Relaxed structures: I-42d AgGaS2(101) on I-42d CuInS2(101)

1 cell of AgGaS2(101) on 1 of CuInS2(101), with [010] along [010]; the film is strained by +5.0% and −4.1% in the plane and +0.3% along its normal. The learned potential PET-MAD placed the film on the substrate, for up to three pairs of terminations. DFT then relaxed up to 6 Å on each side of the interface, with the rest of the substrate held and the rest of the film rigid, and the same atoms of each slab alone.

The interface (10 Ag, 10 Cu, 10 Ga, 10 In and 40 S atoms), relaxed in r2SCAN+rVV10:
80
Lattice="5.4971 0 0 2.7485 6.1944 0 0 0 64" pbc="T T F"
S 6.85 5.666 7.706
S 4.359 3.288 8.906
In 3.139 1.217 8.99
In 2.766 5.019 9.571
S 1.265 0.827 10.488
Cu 5.394 2.672 10.846
S 6.734 4.461 11.49
Cu 2.767 0.115 12.092
S 4.109 1.922 12.602
In 2.748 3.852 13.35
S 4.282 5.705 13.966
In 5.497 1.364 14.581
S 6.871 3.289 15.34
Cu 5.497 5.071 15.813
S 3.963 0.73 16.429
Cu 2.748 2.584 17.044
S 4.123 4.367 17.517
In 5.497 0.097 18.276
S 1.534 1.95 18.892
In 5.497 3.803 19.508
S 6.871 5.728 20.267
Cu 2.748 1.316 20.739
S 3.963 3.17 21.355
Cu 2.748 5.023 21.971
S 1.374 0.611 22.444
In 5.497 2.536 23.202
S 7.031 4.389 23.818
In 2.748 0.048 24.434
S 4.123 1.972 25.193
Cu 2.748 3.755 25.666
S 3.963 5.609 26.281
Cu 5.493 1.264 26.898
S 1.376 3.04 27.368
In 5.501 4.968 28.114
S 4.288 0.618 28.747
In 2.75 2.469 29.356
S 4.121 4.399 30.092
Cu 8.206 6.148 30.619
S 1.241 1.781 31.216
Cu 5.513 3.653 31.795
S 6.796 5.511 32.325
Ga 2.685 1.135 32.879
S 3.939 3.021 33.39
Ga 2.724 4.869 34.037
S 1.353 0.423 34.583
Ag 5.493 2.42 35.283
S 7.029 4.342 35.924
Ag 2.827 0.078 36.628
S 4.094 2.115 37.379
Ga 2.722 3.886 37.826
S 3.875 5.779 38.448
Ga 5.471 1.476 39.074
S 6.821 3.278 39.518
Ag 5.512 5.288 40.334
S 4.262 1.047 40.964
Ag 2.765 3.002 41.591
S 4.073 5.011 42.409
Ga 5.471 0.618 42.854
S 1.127 2.51 43.476
Ga 5.471 4.402 44.102
S 4.073 0.009 44.546
Ag 2.763 2.02 45.362
S 4.262 3.973 45.992
Ag 2.765 5.928 46.619
S 1.325 1.743 47.437
Ga 5.471 3.543 47.882
S 6.624 5.436 48.505
Ga 2.722 1.133 49.13
S 4.073 2.935 49.574
Ag 2.763 4.946 50.391
S 1.514 0.704 51.02
Ag 5.517 2.656 51.642
S 6.836 4.627 52.475
Ga 2.719 0.215 52.895
S 3.865 2.118 53.503
Ga 2.66 3.962 54.256
S 3.962 5.888 54.562
Ag 5.773 2.044 55.078
Ag 5.634 4.841 55.845
S 1.934 3.41 56.305

The strained slab of I-42d AgGaS2(101) alone (10 Ag, 10 Ga and 20 S atoms), relaxed in r2SCAN+rVV10:
40
Lattice="5.4971 0 0 2.7485 6.1944 0 0 0 38.4" pbc="T T F"
S 6.791 5.554 7.252
S 3.914 3.066 8.027
Ga 3.072 1.018 8.295
Ga 2.714 4.838 8.839
S 1.241 0.52 9.465
Ag 5.346 2.572 10.05
S 7.036 4.353 10.771
Ag 2.811 0.094 11.431
S 4.09 2.124 12.216
Ga 2.721 3.896 12.668
S 3.874 5.789 13.291
Ga 5.47 1.486 13.917
S 6.82 3.288 14.361
Ag 5.511 5.299 15.177
S 4.261 1.058 15.807
Ag 2.764 3.012 16.434
S 4.072 5.022 17.252
Ga 5.47 0.628 17.697
S 1.125 2.521 18.319
Ga 5.47 4.412 18.945
S 4.072 0.019 19.389
Ag 2.762 2.03 20.205
S 4.261 3.983 20.835
Ag 2.764 5.938 21.462
S 1.323 1.753 22.28
Ga 5.47 3.554 22.725
S 6.623 5.447 23.348
Ga 2.721 1.144 23.973
S 4.072 2.945 24.417
Ag 2.762 4.956 25.233
S 1.513 0.715 25.863
Ag 5.516 2.667 26.485
S 6.835 4.637 27.318
Ga 2.717 0.225 27.738
S 3.864 2.128 28.346
Ga 2.659 3.973 29.099
S 3.961 5.899 29.405
Ag 5.772 2.054 29.921
Ag 5.633 4.852 30.688
S 1.933 3.421 31.148

The interface (10 Ag, 10 Cu, 10 Ga, 10 In and 40 S atoms), relaxed in r2SCAN+rVV10:
80
Lattice="5.4971 0 0 2.7485 6.1944 0 0 0 64" pbc="T T F"
S 1.465 2.058 7.576
Cu 5.491 0.662 8.213
Cu 5.807 3.42 8.864
S 6.739 5.568 9.043
In 2.645 1.441 9.624
S 4.224 3.237 10.408
In 2.75 5.154 10.992
S 1.394 0.859 11.731
Cu 5.51 2.629 12.214
S 6.712 4.486 12.826
Cu 2.748 0.145 13.442
S 4.123 1.927 13.914
In 2.748 3.852 14.673
S 4.282 5.705 15.289
In 5.497 1.364 15.905
S 6.871 3.289 16.664
Cu 5.497 5.071 17.136
S 3.963 0.73 17.752
Cu 2.748 2.584 18.368
S 4.123 4.367 18.841
In 5.497 0.097 19.599
S 1.534 1.95 20.215
In 5.497 3.803 20.831
S 6.871 5.728 21.59
Cu 2.748 1.316 22.063
S 3.963 3.17 22.678
Cu 2.748 5.023 23.294
S 1.374 0.611 23.767
In 5.497 2.536 24.526
S 7.031 4.389 25.142
In 2.748 0.048 25.757
S 4.117 1.981 26.51
Cu 2.722 3.741 27.006
S 3.941 5.609 27.582
Cu 5.516 1.29 28.192
S 1.384 3.048 28.745
In 5.485 4.987 29.41
S 4.223 0.679 29.994
In 2.753 2.505 30.762
S 4.168 4.407 31.4
Ag 5.339 0.033 32.162
S 1.446 1.956 32.799
Ag 5.558 3.939 33.479
S 6.784 5.987 34.268
Ga 2.655 1.575 34.683
S 3.824 3.459 35.286
Ga 2.687 5.339 35.947
S 1.291 0.935 36.395
Ag 5.439 2.921 37.17
S 6.975 4.844 37.821
Ag 2.729 0.605 38.448
S 4.038 2.614 39.267
Ga 2.686 4.414 39.711
S 1.091 0.113 40.334
Ga 5.435 2.004 40.959
S 6.786 3.806 41.404
Ag 5.476 5.817 42.22
S 4.227 1.575 42.849
Ag 2.729 3.53 43.476
S 4.038 5.54 44.295
Ga 5.435 1.146 44.739
S 6.588 3.039 45.362
Ga 5.435 4.93 45.987
S 4.037 0.537 46.432
Ag 2.728 2.548 47.248
S 4.227 4.501 47.877
Ag 5.478 0.262 48.505
S 1.289 2.271 49.323
Ga 5.435 4.072 49.767
S 6.588 5.965 50.39
Ga 2.687 1.662 51.015
S 4.037 3.463 51.46
Ag 2.763 5.485 52.271
S 1.5 1.22 52.916
Ag 5.3 2.997 53.617
S 6.688 5.048 54.225
Ga 2.673 0.739 54.849
Ga 3.027 4.553 55.389
S 3.882 2.511 55.654
S 1.254 0.018 56.433

The strained slab of I-42d AgGaS2(101) alone (10 Ag, 10 Ga and 20 S atoms), relaxed in r2SCAN+rVV10:
40
Lattice="5.4971 0 0 2.7485 6.1944 0 0 0 38.4" pbc="T T F"
S 1.889 2.18 7.268
Ag 5.563 0.759 7.674
Ag 5.7 3.548 8.462
S 6.676 5.882 8.989
Ga 2.615 1.602 9.306
S 3.82 3.449 10.056
Ga 2.675 5.352 10.657
S 1.298 0.934 11.08
Ag 5.475 2.91 11.913
S 6.969 4.867 12.537
Ag 2.723 0.628 13.164
S 4.031 2.637 13.982
Ga 2.68 4.438 14.427
S 1.084 0.136 15.049
Ga 5.428 2.028 15.675
S 6.779 3.829 16.119
Ag 5.47 5.84 16.936
S 4.22 1.599 17.565
Ag 2.723 3.554 18.192
S 4.031 5.563 19.01
Ga 5.428 1.169 19.455
S 6.582 3.062 20.078
Ga 5.428 4.953 20.703
S 4.03 0.561 21.147
Ag 2.721 2.572 21.964
S 4.22 4.525 22.593
Ag 5.471 0.285 23.22
S 1.282 2.295 24.038
Ga 5.428 4.095 24.483
S 6.582 5.988 25.106
Ga 2.68 1.685 25.731
S 4.03 3.487 26.175
Ag 2.757 5.508 26.987
S 1.494 1.244 27.631
Ag 5.293 3.02 28.333
S 6.681 5.071 28.94
Ga 2.667 0.762 29.564
Ga 3.021 4.577 30.105
S 3.875 2.534 30.37
S 1.247 0.042 31.148

The interface (10 Ag, 10 Cu, 10 Ga, 10 In and 40 S atoms), relaxed in r2SCAN+rVV10:
80
Lattice="5.4971 0 0 2.7485 6.1944 0 0 0 64" pbc="T T F"
S 1.465 2.058 7.562
Cu 5.491 0.662 8.199
Cu 5.807 3.42 8.85
S 6.739 5.568 9.029
In 2.645 1.441 9.61
S 4.224 3.237 10.394
In 2.75 5.154 10.978
S 1.394 0.859 11.717
Cu 5.51 2.629 12.2
S 6.712 4.486 12.812
Cu 2.748 0.145 13.428
S 4.123 1.927 13.9
In 2.748 3.852 14.659
S 4.282 5.705 15.275
In 5.497 1.364 15.891
S 6.871 3.289 16.649
Cu 5.497 5.071 17.122
S 3.963 0.73 17.738
Cu 2.748 2.584 18.354
S 4.123 4.367 18.827
In 5.497 0.097 19.585
S 1.534 1.95 20.201
In 5.497 3.803 20.817
S 6.871 5.728 21.576
Cu 2.748 1.316 22.049
S 3.963 3.17 22.664
Cu 2.748 5.023 23.28
S 1.374 0.611 23.753
In 5.497 2.536 24.512
S 7.031 4.389 25.128
In 2.748 0.048 25.743
S 4.124 1.969 26.496
Cu 2.75 3.747 26.97
S 3.963 5.598 27.594
Cu 5.458 1.245 28.217
S 1.371 3.024 28.666
In 5.556 4.997 29.397
S 4.31 0.609 30.075
In 2.749 2.397 30.62
S 4.071 4.395 31.338
S 1.229 1.859 32.561
Ga 5.439 3.745 33.077
S 6.687 5.599 33.454
Ga 2.752 1.187 34.213
S 4.085 2.986 34.739
Ag 2.68 4.997 35.367
S 1.518 0.69 36.072
Ag 5.575 2.635 36.77
S 6.848 4.667 37.514
Ga 2.72 0.236 37.966
S 3.873 2.129 38.588
Ga 2.72 4.021 39.214
S 4.071 5.822 39.658
Ag 5.51 1.639 40.474
S 7.009 3.592 41.104
Ag 5.512 5.547 41.731
S 4.072 1.362 42.549
Ga 2.72 3.162 42.994
S 3.873 5.055 43.617
Ga 5.469 0.752 44.242
S 1.323 2.554 44.686
Ag 5.51 4.565 45.502
S 4.261 0.323 46.132
Ag 2.763 2.278 46.759
S 4.072 4.288 47.577
Ga 2.72 6.088 48.022
S 1.125 1.786 48.645
Ga 5.469 3.678 49.27
S 6.819 5.48 49.714
Ag 2.761 1.296 50.531
S 4.261 3.249 51.16
Ag 2.767 5.201 51.782
S 1.338 0.977 52.615
Ga 5.465 2.76 53.035
S 6.612 4.662 53.643
Ga 2.659 0.313 54.396
S 3.96 2.239 54.702
Ag 3.023 4.588 55.218
Ag 5.633 1.192 55.985
S 4.681 5.955 56.445
